Relaxed structures: V(110) on Ti-ended Ti3AlC2(0001) (312 MAX structure)

The metal film is strained to fit the substrate, and the learned potential PET-MAD placed it. DFT then relaxed the substrate's upper half and the film's two nearest planes, with the rest of the film rigid.

The interface (10 Al, 20 C, 30 Ti and 24 V atoms), relaxed in r2SCAN+rVV10:
84
Lattice="4.5959 -2.6534 0 1.532 7.9603 0 0 0 35.9198" pbc="T T F"
Al 0 0 5.5
Al 3.064 0 5.5
Al 1.532 2.653 5.5
Al 4.596 2.653 5.5
Al 3.064 5.307 5.5
Ti 3.064 -1.769 7.735
Ti 1.532 0.884 7.735
Ti 4.596 0.884 7.735
Ti 3.064 3.538 7.735
Ti 1.532 6.191 7.735
C 1.532 -0.884 8.824
C 4.596 -0.884 8.824
C 3.064 1.769 8.824
C 1.532 4.423 8.824
C 4.596 4.423 8.824
Ti 0 0 10.103
Ti 3.064 0 10.103
Ti 1.532 2.653 10.103
Ti 4.596 2.653 10.103
Ti 3.064 5.307 10.103
C 3.064 -1.769 11.401
C 1.532 0.884 11.401
C 4.596 0.884 11.401
C 3.064 3.538 11.401
C 1.532 6.191 11.401
Ti 1.532 -0.884 12.473
Ti 4.596 -0.884 12.473
Ti 3.064 1.769 12.473
Ti 1.532 4.423 12.473
Ti 4.596 4.423 12.473
Al 0.004 -0.001 14.77
Al 3.067 0 14.769
Al 1.537 2.652 14.77
Al 4.599 2.653 14.77
Al 3.068 5.307 14.77
Ti 4.6 -0.888 17.064
Ti 3.069 1.765 17.061
Ti 1.537 4.419 17.064
Ti 4.601 4.418 17.063
Ti 3.068 7.071 17.063
C 3.069 -1.772 18.14
C 1.537 0.88 18.137
C 4.601 0.88 18.141
C 3.071 3.531 18.138
C 1.537 6.186 18.142
Ti 3.071 -0.001 19.433
Ti 1.544 2.646 19.44
Ti 4.603 2.648 19.436
Ti 3.071 5.301 19.438
Ti 1.534 7.953 19.44
C 4.602 -0.883 20.733
C 3.07 1.764 20.718
C 1.548 4.404 20.713
C 4.613 4.423 20.726
C 3.061 7.064 20.718
Ti 3.059 -1.747 21.814
Ti 1.53 0.862 21.803
Ti 4.605 0.889 21.811
Ti 3.107 3.539 21.816
Ti 1.531 6.145 21.821
V 4.355 -0.54 24.221
V 4.703 2.353 24.207
V 5.348 4.869 24.2
V 3.043 6.186 24.237
V 2.135 0.868 24.304
V 2.32 3.58 24.293
V 2.878 -1.131 26.18
V 0.598 0.233 26.204
V 3.391 1.556 26.176
V 1.095 2.881 26.171
V 3.904 4.196 26.21
V 1.624 5.561 26.186
V 4.296 -0.44 28.166
V 1.998 0.886 28.166
V 4.806 2.213 28.166
V 2.508 3.54 28.166
V 5.317 4.867 28.166
V 3.019 6.193 28.166
V 2.891 -1.104 30.27
V 0.593 0.223 30.27
V 3.402 1.55 30.27
V 1.104 2.876 30.27
V 3.913 4.203 30.27
V 1.615 5.53 30.27

The substrate's slab alone (10 Al, 20 C and 30 Ti atoms), relaxed in r2SCAN+rVV10:
60
Lattice="4.5959 -2.6534 0 1.532 7.9603 0 0 0 35.9198" pbc="T T F"
Al 0 0 5.5
Al 3.064 0 5.5
Al 1.532 2.653 5.5
Al 4.596 2.653 5.5
Al 3.064 5.307 5.5
Ti 3.064 -1.769 7.735
Ti 1.532 0.884 7.735
Ti 4.596 0.884 7.735
Ti 3.064 3.538 7.735
Ti 1.532 6.191 7.735
C 1.532 -0.884 8.824
C 4.596 -0.884 8.824
C 3.064 1.769 8.824
C 1.532 4.423 8.824
C 4.596 4.423 8.824
Ti 0 0 10.103
Ti 3.064 0 10.103
Ti 1.532 2.653 10.103
Ti 4.596 2.653 10.103
Ti 3.064 5.307 10.103
C 3.064 -1.769 11.401
C 1.532 0.884 11.401
C 4.596 0.884 11.401
C 3.064 3.538 11.401
C 1.532 6.191 11.401
Ti 1.532 -0.884 12.473
Ti 4.596 -0.884 12.473
Ti 3.064 1.769 12.473
Ti 1.532 4.423 12.473
Ti 4.596 4.423 12.473
Al 0 0 14.757
Al 3.064 0 14.757
Al 1.532 2.653 14.757
Al 4.596 2.653 14.757
Al 3.064 5.307 14.757
Ti 1.532 -0.884 17.043
Ti 4.596 -0.884 17.043
Ti 3.064 1.769 17.043
Ti 1.532 4.423 17.043
Ti 4.596 4.423 17.043
C 3.064 -1.769 18.118
C 1.532 0.885 18.118
C 4.596 0.885 18.118
C 3.064 3.538 18.118
C 1.532 6.192 18.118
Ti 0 0 19.396
Ti 3.064 0 19.396
Ti 1.532 2.654 19.396
Ti 4.596 2.654 19.396
Ti 3.064 5.307 19.396
C 1.532 -0.884 20.725
C 4.596 -0.884 20.725
C 3.064 1.769 20.725
C 1.532 4.423 20.725
C 4.596 4.423 20.725
Ti 3.064 -1.769 21.748
Ti 1.532 0.884 21.748
Ti 4.596 0.884 21.748
Ti 3.064 3.538 21.748
Ti 1.532 6.191 21.748

The strained film alone (24 V atoms), relaxed in r2SCAN+rVV10:
24
Lattice="4.5959 -2.6534 0 1.532 7.9603 0 0 0 35.9198" pbc="T T F"
V 4.288 -0.446 24.355
V 1.99 0.881 24.355
V 4.799 2.207 24.355
V 2.501 3.534 24.355
V 5.31 4.861 24.355
V 3.012 6.187 24.355
V 2.884 -1.11 26.203
V 0.586 0.217 26.203
V 3.395 1.544 26.203
V 1.097 2.871 26.203
V 3.905 4.197 26.203
V 1.608 5.524 26.203
V 4.289 -0.446 28.21
V 1.991 0.881 28.21
V 4.799 2.207 28.21
V 2.501 3.534 28.21
V 5.31 4.861 28.21
V 3.012 6.187 28.21
V 2.884 -1.109 30.315
V 0.586 0.217 30.315
V 3.395 1.544 30.315
V 1.097 2.871 30.315
V 3.906 4.197 30.315
V 1.608 5.524 30.315
